Relaxed structures: Fm-3m TiN(100) on I41/amd HfSiO4(110)

6 cells of TiN(100) on 2 of HfSiO4(110), with [011] along [001]; the film is strained by +3.3% and −0.4% in the plane and −0.4% along its normal. The learned potential PET-MAD placed the film on the substrate, for up to three pairs of terminations. DFT then relaxed up to 6 Å on each side of the interface, with the rest of the substrate held and the rest of the film rigid, and the same atoms of each slab alone.

The strained slab of Fm-3m TiN(100) alone (36 N and 36 Ti atoms), relaxed in r2SCAN+rVV10:
72
Lattice="3.2248 5.0152 0 -7.7998 5.0152 0 0 0 24" pbc="T T F"
N 0.31 3.343 6.718
N -2.29 5.015 6.718
N 1.923 5.85 6.718
N -4.89 6.686 6.718
N -0.677 7.522 6.718
N -3.277 9.194 6.718
Ti 0.803 1.254 6.877
Ti -1.797 2.925 6.877
Ti 2.417 3.76 6.877
Ti -4.397 4.597 6.877
Ti -0.183 5.432 6.877
Ti -2.783 7.104 6.877
N 0.804 1.253 8.842
N -1.796 2.925 8.842
N 2.417 3.761 8.842
N -4.396 4.597 8.842
N -0.184 5.433 8.842
N -2.783 7.104 8.842
Ti 0.31 3.343 8.873
Ti -2.29 5.014 8.873
Ti 1.922 5.85 8.874
Ti -4.89 6.686 8.873
Ti -0.677 7.523 8.873
Ti -3.277 9.194 8.873
Ti 0.804 1.252 10.932
Ti -1.796 2.925 10.932
Ti 2.417 3.761 10.931
Ti -4.396 4.596 10.931
Ti -0.183 5.432 10.931
Ti -2.783 7.103 10.931
N 0.311 3.342 10.975
N -2.289 5.014 10.975
N 1.923 5.85 10.975
N -4.89 6.686 10.975
N -0.677 7.521 10.975
N -3.277 9.193 10.975
N 0.806 1.252 13.038
N -1.794 2.924 13.038
N 2.418 3.76 13.038
N -4.394 4.596 13.038
N -0.182 5.432 13.038
N -2.782 7.103 13.038
Ti 0.309 3.344 13.065
Ti -2.291 5.016 13.065
Ti 1.922 5.852 13.065
Ti -4.891 6.687 13.065
Ti -0.678 7.523 13.065
Ti -3.278 9.195 13.065
Ti 0.804 1.252 15.137
Ti -1.796 2.924 15.137
Ti 2.417 3.76 15.137
Ti -4.396 4.596 15.137
Ti -0.183 5.432 15.137
Ti -2.783 7.104 15.137
N 0.312 3.341 15.156
N -2.288 5.013 15.156
N 1.924 5.849 15.156
N -4.888 6.685 15.156
N -0.675 7.521 15.156
N -3.275 9.192 15.156
Ti 0.312 3.342 17.123
Ti -2.288 5.013 17.123
Ti 1.925 5.849 17.123
Ti -4.888 6.685 17.123
Ti -0.675 7.521 17.123
Ti -3.275 9.193 17.123
N 0.807 1.253 17.289
N -1.793 2.925 17.289
N 2.419 3.761 17.289
N -4.393 4.597 17.289
N -0.181 5.433 17.289
N -2.781 7.104 17.289
